Relaxed structures from a DFT study of a Si dangling bond (backed by one Ge, one O and one Si) near the interface of HfO2/SiO2 on Si0.5Ge0.5(001) strained to Si

They can include metastable forms and reference structures, such as a clean host or a free molecule. Learned potentials proposed many of the starting structures, and made any amorphous part.

A reaction's end (Ge40H5Hf33O131Si82, net moment 1 μB), relaxed in HSE06:
291
Lattice="10.8885 0 0 0 10.8885 0 1.0953 -0.3708 38.3968" pbc="T T T"
O 2.837 2.728 0.037
O 8.301 8.111 0.082
Si 4.022 3.838 0.178
Si 1.958 7.044 0.248
Si 9.452 9.252 0.151
Si 4.02 9.429 0.244
Si 1.588 1.718 0.286
Si 7.468 1.791 0.447
Si 7.201 6.955 0.357
Si 9.095 3.598 0.461
Si 0.19 8.089 1.45
Si 2.821 0.079 1.515
Ge 5.586 8.211 1.54
Si 8.464 0.025 1.579
Si 5.63 2.732 1.561
Si 3.011 5.474 1.581
Ge 0.057 2.779 1.685
Si 8.291 5.398 1.695
Si 4.239 1.367 2.927
Si 9.747 6.776 2.946
Ge 1.524 9.501 2.895
Ge 1.535 4.185 2.983
Ge 4.301 6.825 3.037
Ge 7 9.589 2.952
Ge 9.735 1.302 3.119
Ge 6.911 4.076 3.078
Si 2.899 2.734 4.311
Si 8.37 8.156 4.3
Si 5.568 0.011 4.354
Si 8.343 2.722 4.425
Si 0.152 5.477 4.416
Si 2.908 8.211 4.364
Ge 5.616 5.473 4.508
Ge 0.242 10.824 4.462
Ge 6.962 1.346 5.768
Ge 1.597 1.401 5.811
Ge 4.169 4.08 5.809
Si 9.704 4.085 5.796
Ge 1.553 6.836 5.765
Ge 7.051 6.866 5.832
Si 4.256 9.541 5.782
Ge 9.656 9.491 5.799
Si 2.939 0.012 7.196
Si 8.339 0.016 7.179
Ge 5.601 2.729 7.19
Si 11.039 2.724 7.191
Si 8.381 5.439 7.201
Si 2.882 5.494 7.201
Si 5.599 8.19 7.195
Ge 11.057 8.154 7.22
Ge 4.251 1.377 8.638
Si 9.681 1.359 8.572
Ge 1.534 4.107 8.576
Ge 6.982 4.107 8.608
Si 4.256 6.81 8.583
Ge 7.006 9.535 8.588
Ge 1.552 9.558 8.607
Ge 9.683 6.795 8.653
Ge 5.666 0.025 10.036
Si 10.987 -0.016 9.968
Si 8.334 2.698 9.975
Si 2.928 2.809 9.994
Si 5.576 5.451 9.992
Si 2.933 8.171 9.973
Si 8.342 8.19 10.033
Ge 11.067 5.433 10.067
Ge 1.529 1.378 11.241
Si 4.276 4.12 11.445
Ge 9.61 4.067 11.423
Ge 6.956 6.801 11.39
Ge 1.578 6.858 11.427
Ge 4.288 9.514 11.404
Si 9.672 9.534 11.438
Ge 7.023 1.395 11.499
Si 2.912 0.086 12.633
Ge 11.037 2.649 12.725
Si 2.964 5.522 12.822
Si 8.284 5.464 12.827
Si 11.04 8.188 12.804
Si 8.327 -0.058 12.897
Si 5.6 2.753 12.867
Ge 5.659 8.174 12.903
Ge 1.547 4.099 14.042
Ge 1.605 9.613 14.03
Si 4.23 1.312 14.136
Ge 9.732 1.269 14.245
Si 9.68 6.821 14.167
Ge 6.935 4.12 14.316
Ge 4.198 6.887 14.373
Ge 7.026 9.523 14.462
Si 2.64 2.509 15.362
Si 10.859 5.221 15.378
Si 0.542 0.198 15.511
Si 8.66 2.941 15.475
Si 3.26 8.802 15.513
Si 5.049 10.442 15.488
Si 5.833 5.788 15.656
Si 8.254 7.839 15.76
O 1.553 1.416 15.899
O 9.762 4.086 15.891
O 7.036 6.804 16.087
O 3.119 3.276 16.713
O 8.168 2.178 16.831
H 5.288 0.027 16.884
O 11.225 10.29 16.926
O 2.519 8.712 17
O 5.119 5.464 17.088
O 8.95 8.071 17.239
Si 1.317 9.392 17.874
O 6.52 3.591 18.173
Si 7.901 2.752 18.319
Si 2.62 3.35 18.251
O 10.133 5.927 18.261
O 1.115 3.982 18.359
Si 5.324 4.622 18.438
Si 9.84 7.505 18.487
O 11.262 8.262 18.531
O 9.272 3.514 18.747
O 2.695 1.877 18.875
O 3.852 4.17 18.945
Si 10.559 4.508 18.942
H 5.644 8.566 18.854
O 1.993 10.259 19.053
O 7.489 1.605 19.339
H 5.503 7.094 19.476
O 5.933 5.549 19.637
O 5.315 8.062 19.604
Si 2.101 0.766 19.871
O 9.049 7.732 19.911
O 0.609 1.299 20.237
O 6.7 10.198 20.321
O 10.742 4.736 20.516
Si 7.573 0.634 20.616
O 9.164 0.316 20.761
O 2.973 0.603 21.206
Si 6.398 5.158 21.173
Si 10.428 1.061 21.396
O 7.846 4.512 21.386
Si 9.198 7.989 21.516
Hf 5.969 8.817 21.533
O 5.287 4.128 21.768
O 6.362 6.631 21.848
O 10.361 8.938 21.927
O 7.134 1.288 22.01
O 3.304 5.779 22.008
Hf 9.746 4.486 22.149
O 10.076 2.44 22.244
O 7.83 8.551 22.287
O 9.31 6.577 22.365
O 4.193 8.252 22.354
O 2.856 3.162 22.512
Si 3.904 4.37 22.541
O 1.589 7.712 22.48
O 11.048 0.28 22.669
Si 3.039 7.188 22.744
O 5.369 10.334 22.882
Hf 3.178 1.026 23.132
O 11.306 4.827 23.471
Hf 0.705 9.236 23.455
O 2.584 9.972 23.634
Hf 7.583 6.654 23.651
Hf 6.577 0.861 23.86
O 4.909 1.983 23.924
O 1.608 1.817 24.06
O 3.859 4.604 24.19
O 6.494 5.016 24.154
Hf 10.457 1.544 24.293
O 8.877 4.874 24.257
O 8.435 1.993 24.358
O 3.353 7.186 24.411
O 5.906 7.601 24.417
Hf 4.479 9.19 24.428
Hf 1.86 3.828 24.508
O 11.478 7.826 24.986
Hf 10.443 6.033 25.065
O 8.748 7.444 25.108
O 10.654 10.606 25.065
O 6.259 10.145 25.199
Hf 7.528 3.613 25.344
Hf 5.064 5.916 25.335
O 3.748 0.346 25.388
O 11.023 3.076 25.589
O 1.39 5.484 25.795
O 6.591 1.673 25.864
Hf 4.558 2.201 26.051
O 2.731 3.013 26.229
O 5.613 4.011 26.265
Hf 2.178 7.317 26.338
O 3.724 8.782 26.34
O 6.725 6.261 26.671
O 3.777 6.026 26.851
O 9.796 5.991 26.937
O 8.629 9.762 26.855
Hf 6.845 -0.247 27.07
Hf 8.32 7.577 27.112
Hf 10.549 10.423 27.117
O 1.478 0.771 27.178
O 8.009 3.747 27.243
O 1.299 9.116 27.201
Hf 3.043 10.468 27.227
O 9.955 1.454 27.369
Hf 0.96 2.71 27.491
O 4.713 0.887 27.68
O 6.519 8.822 27.887
Hf 6.534 4.91 28.234
O 1.966 6.9 28.403
O 9.997 7.926 28.35
O 7.284 1.127 28.509
O 10.406 3.908 28.533
Hf 8.894 2.488 28.707
O 2.262 3.784 28.655
O 4.932 3.664 28.794
Hf 3.398 5.468 28.826
O 8.047 6.166 28.885
Hf 9.977 5.852 29.077
O 5.241 6.389 29.183
O 2.796 9.714 29.193
O 10.644 10.323 29.199
Hf 0.855 8.505 29.303
Hf 5.619 1.866 29.534
O 0.947 1.861 29.689
O 7.32 3.453 29.741
Hf 5.791 8.33 29.718
O 5.426 10.48 29.987
O 3.753 1.501 30.232
O 11.085 6.932 30.444
Hf 2.382 2.964 30.533
O 9.291 1.862 30.597
O 2.922 5.099 30.712
O 7.402 8.215 30.703
Hf 3.625 10.359 30.847
Hf 10.916 0.479 30.91
O 9.565 4.638 31.089
O 4.433 8.474 31.221
O 0.933 9.351 31.212
O 5.877 2.487 31.579
Hf 7.952 3.23 31.728
O 1.97 0.839 31.933
O 1.09 3.68 31.993
Si 10.609 4.485 32.3
Si 7.74 8.401 32.268
O 3.534 3.379 32.396
O 7.102 4.91 32.424
O 9.198 7.839 32.526
Hf 11.187 7.856 32.469
O 9.906 0.086 32.606
O 2.424 7.206 32.591
O 7.492 9.943 32.656
Si 4.853 2.591 32.847
Hf 2.541 5.179 32.787
O 11.267 5.802 32.945
O 7.843 1.697 32.964
O 3.242 9.833 33.026
O 6.536 7.581 33.083
O 4.275 1.114 33.219
Si 8.439 0.238 33.256
Si 2.769 0.465 33.32
O 4.761 5.946 33.277
Hf 4.086 7.946 33.284
O 9.81 3.568 33.409
Si 6.408 5.933 33.426
O 5.447 3.303 34.188
O 11.208 8.7 34.269
O 1.944 0.768 34.637
O 2.469 5.202 34.749
O 7.214 5.839 34.841
O 8.292 0.058 34.88
Si 10.014 3.417 35.066
O 3.452 7.614 35.145
O 11.534 2.862 35.426
O 8.819 2.493 35.595
O 9.663 4.895 35.6
O 9.29 7.445 35.592
O 3.507 2.513 35.675
Si 5.13 2.776 35.713
Si 10.783 8.123 35.703
O 6.221 1.555 35.838
Si 1.979 1.929 35.776
Si 8.516 6.04 35.801
Si 2.478 6.453 35.766
Si 7.831 1.232 35.885
O 11.862 6.979 36.065
O 5.459 3.762 36.973
O 10.831 9.194 36.957
O 1.896 1.218 37.23
O 2.897 5.885 37.232
O 7.905 5.951 37.302
O 8.146 0.778 37.393
H 5.715 9.61 37.398
H 10.657 3.642 37.523
O 3.986 7.949 38.236

A reaction's end (Ge40H5Hf33O131Si82, net moment 1 μB), relaxed in HSE06:
291
Lattice="10.8885 0 0 0 10.8885 0 1.0953 -0.3708 38.3968" pbc="T T T"
O 2.837 2.733 0.024
O 8.3 8.117 0.072
Si 9.449 9.26 0.148
Si 4.02 3.845 0.172
Si 1.956 7.05 0.245
Si 4.018 9.432 0.235
Si 1.588 1.723 0.279
Si 7.466 1.799 0.443
Si 7.2 6.962 0.353
Si 9.095 3.606 0.454
Si 0.188 8.098 1.444
Si 2.821 0.084 1.506
Ge 5.584 8.216 1.534
Si 8.461 0.032 1.573
Si 5.628 2.741 1.555
Si 3.009 5.479 1.574
Ge 0.056 2.784 1.677
Si 8.291 5.404 1.689
Si 4.237 1.373 2.917
Si 9.746 6.783 2.938
Ge 1.522 9.509 2.888
Ge 6.997 9.595 2.943
Ge 1.534 4.191 2.974
Ge 4.298 6.83 3.029
Ge 9.733 1.309 3.111
Ge 6.91 4.085 3.071
Si 5.566 0.018 4.344
Si 2.896 2.738 4.301
Si 8.366 8.163 4.293
Si 8.341 2.729 4.419
Si 0.151 5.482 4.404
Si 2.904 8.216 4.355
Ge 5.614 5.481 4.503
Ge 0.24 10.832 4.457
Ge 6.962 1.35 5.759
Ge 1.594 1.41 5.805
Ge 4.17 4.08 5.797
Si 9.704 4.096 5.784
Ge 1.551 6.837 5.754
Ge 7.047 6.878 5.827
Si 4.251 9.548 5.767
Ge 9.656 9.493 5.79
Si 2.934 0.014 7.183
Si 8.339 0.021 7.176
Ge 5.599 2.728 7.185
Si 11.032 2.733 7.184
Si 8.38 5.449 7.188
Si 2.883 5.495 7.19
Si 5.592 8.207 7.188
Ge 11.055 8.155 7.214
Ge 4.255 1.36 8.626
Si 9.676 1.366 8.565
Ge 1.536 4.111 8.563
Ge 6.995 4.106 8.585
Si 4.253 6.818 8.564
Ge 9.676 6.803 8.647
Ge 7.004 9.548 8.587
Ge 1.551 9.559 8.593
Si 10.988 -0.011 9.954
Si 8.304 2.681 9.979
Si 2.931 2.797 9.976
Si 5.589 5.458 9.952
Si 2.929 8.173 9.964
Si 8.337 8.205 10.041
Ge 5.68 0.052 10.069
Ge 11.07 5.441 10.057
Ge 1.547 1.352 11.232
Ge 9.62 4.05 11.384
Si 4.27 4.148 11.379
Ge 6.947 6.8 11.375
Ge 1.554 6.885 11.422
Ge 4.3 9.497 11.396
Si 9.645 9.585 11.433
Ge 6.94 1.483 11.561
Si 2.92 0.051 12.641
Ge 11.034 2.612 12.693
Si 2.952 5.516 12.783
Si 8.306 5.463 12.777
Si 11.013 8.226 12.803
Si 8.283 -0.009 12.914
Ge 5.656 8.153 12.916
Si 5.327 3.015 13.212
Ge 1.58 4.029 13.966
H 4.356 3.899 14.076
Si 9.667 6.817 14.124
Ge 1.623 9.583 14.053
Si 4.212 1.207 14.208
Ge 9.748 1.258 14.256
Ge 7.071 4.153 14.351
Ge 4.206 6.822 14.366
Ge 7.044 9.505 14.464
Si 10.939 5.238 15.256
Si 2.616 2.458 15.383
Si 0.542 0.164 15.532
Si 8.791 2.992 15.507
Si 3.265 8.727 15.541
Si 5.059 10.354 15.535
Si 5.889 5.772 15.666
Si 8.275 7.83 15.778
O 9.911 4.127 15.94
O 1.484 1.424 15.958
O 7.02 6.856 16.122
O 0.884 6.172 16.311
O 3.067 3.287 16.714
O 8.236 2.237 16.841
H 5.299 -0.044 16.923
O 11.22 10.23 16.933
H 1.415 5.738 16.982
O 2.531 8.673 17.033
O 5.16 5.388 17.07
O 8.991 8.049 17.246
Si 1.315 9.344 17.889
Si 7.923 2.716 18.349
Si 2.631 3.351 18.267
O 6.544 3.555 18.264
O 1.136 4.037 18.387
O 10.043 5.894 18.4
Si 5.36 4.63 18.468
Si 9.832 7.491 18.526
O 11.269 8.226 18.587
O 9.3 3.441 18.843
O 2.671 1.878 18.889
O 3.875 4.159 18.947
Si 10.554 4.481 19.007
O 1.988 10.241 19.055
O 7.512 1.483 19.282
O 5.952 5.567 19.645
Si 2.082 0.749 19.865
O 9.035 7.773 19.946
O 0.582 1.267 20.232
O 6.689 10.077 20.306
Si 7.559 0.544 20.582
O 10.793 4.684 20.577
O 9.148 0.251 20.796
O 2.956 0.602 21.206
Si 6.409 5.184 21.152
Si 10.411 1.029 21.4
O 7.852 4.528 21.415
Si 9.222 7.991 21.544
Hf 6.025 8.797 21.629
O 5.306 4.158 21.787
O 6.404 6.658 21.846
O 10.386 8.94 21.946
O 7.088 1.217 21.963
O 3.281 5.766 22.008
O 10.054 2.41 22.245
Hf 9.741 4.462 22.167
O 4.181 8.234 22.216
O 9.336 6.573 22.383
O 7.879 8.561 22.369
O 2.874 3.158 22.518
Si 3.913 4.375 22.54
O 1.587 7.708 22.487
O 11.069 0.277 22.676
Si 3.046 7.195 22.708
O 5.445 10.261 22.909
Hf 3.159 1.044 23.12
O 11.303 4.814 23.49
Hf 0.725 9.236 23.463
O 2.621 9.964 23.616
Hf 7.609 6.643 23.659
Hf 6.604 0.855 23.855
O 4.917 1.944 23.908
O 1.606 1.826 24.061
O 3.866 4.609 24.192
O 6.499 5.018 24.161
Hf 10.46 1.546 24.292
O 8.429 1.988 24.338
O 8.882 4.872 24.278
O 3.379 7.218 24.38
O 5.91 7.616 24.381
Hf 1.868 3.836 24.514
Hf 4.472 9.2 24.458
O 11.491 7.831 24.996
Hf 10.453 6.036 25.07
O 8.759 7.446 25.117
O 10.664 10.612 25.07
O 6.244 10.164 25.226
Hf 7.524 3.614 25.349
Hf 5.071 5.927 25.325
O 3.735 0.341 25.398
O 11.027 3.073 25.595
O 1.403 5.489 25.796
O 6.599 1.684 25.861
Hf 4.564 2.196 26.041
O 2.739 3.01 26.228
O 5.612 4.015 26.266
Hf 2.185 7.322 26.345
O 3.735 8.783 26.358
O 6.726 6.274 26.663
O 3.784 6.034 26.843
O 9.811 5.999 26.943
O 8.633 9.77 26.854
Hf 6.851 -0.24 27.087
Hf 8.328 7.585 27.116
Hf 10.553 10.429 27.123
O 1.481 0.776 27.188
O 8.013 3.758 27.244
O 1.308 9.124 27.206
Hf 3.045 10.476 27.242
O 9.954 1.458 27.374
Hf 0.962 2.714 27.494
O 4.718 0.901 27.679
O 6.53 8.827 27.893
Hf 6.537 4.922 28.23
O 1.971 6.906 28.401
O 10.002 7.938 28.353
O 7.286 1.143 28.514
O 10.412 3.916 28.535
Hf 8.899 2.5 28.711
O 2.267 3.789 28.652
O 4.935 3.683 28.799
Hf 3.405 5.472 28.824
O 8.05 6.178 28.879
Hf 9.982 5.859 29.081
O 5.245 6.399 29.179
O 2.797 9.722 29.205
O 10.648 10.33 29.202
Hf 0.859 8.512 29.309
Hf 5.622 1.885 29.534
O 0.948 1.87 29.688
O 7.324 3.467 29.741
Hf 5.795 8.336 29.721
O 5.432 10.488 29.98
O 3.757 1.511 30.228
O 11.092 6.937 30.443
Hf 2.383 2.973 30.532
O 9.294 1.873 30.599
O 2.924 5.107 30.707
O 7.406 8.217 30.705
Hf 10.919 0.487 30.913
Hf 3.637 10.37 30.852
O 9.567 4.65 31.084
O 4.44 8.484 31.224
O 0.926 9.358 31.216
O 5.878 2.499 31.576
Hf 7.955 3.24 31.73
O 1.972 0.847 31.929
O 1.09 3.689 31.989
Si 10.61 4.494 32.296
Si 7.741 8.407 32.27
O 3.533 3.387 32.392
O 7.102 4.921 32.42
O 9.199 7.844 32.528
Hf 11.187 7.864 32.474
O 9.905 0.097 32.606
O 2.425 7.215 32.589
O 7.494 9.95 32.651
Si 4.853 2.6 32.844
Hf 2.542 5.188 32.786
O 11.268 5.81 32.944
O 7.838 1.704 32.96
O 3.242 9.841 33.025
O 6.535 7.589 33.085
O 4.276 1.12 33.208
Si 8.437 0.246 33.255
Si 2.769 0.473 33.318
O 4.76 5.954 33.274
Hf 4.086 7.954 33.288
O 9.805 3.576 33.4
Si 6.407 5.94 33.425
O 5.447 3.312 34.184
O 11.207 8.711 34.268
O 1.943 0.777 34.631
O 2.468 5.21 34.745
O 7.213 5.844 34.839
O 8.288 0.066 34.877
Si 10.011 3.424 35.061
O 3.449 7.62 35.144
O 11.531 2.869 35.416
O 8.814 2.5 35.586
O 9.662 4.903 35.591
O 9.288 7.453 35.585
O 3.504 2.523 35.664
Si 5.128 2.784 35.709
Si 10.78 8.132 35.702
O 6.216 1.563 35.832
Si 1.977 1.937 35.771
Si 8.515 6.048 35.798
Si 2.474 6.459 35.765
Si 7.827 1.24 35.882
O 11.857 6.985 36.058
O 5.456 3.772 36.966
O 10.83 9.203 36.953
O 1.894 1.226 37.222
O 2.891 5.889 37.229
O 7.905 5.956 37.297
O 8.143 0.787 37.388
H 5.714 9.611 37.388
H 10.655 3.652 37.514
O 3.986 7.952 38.226
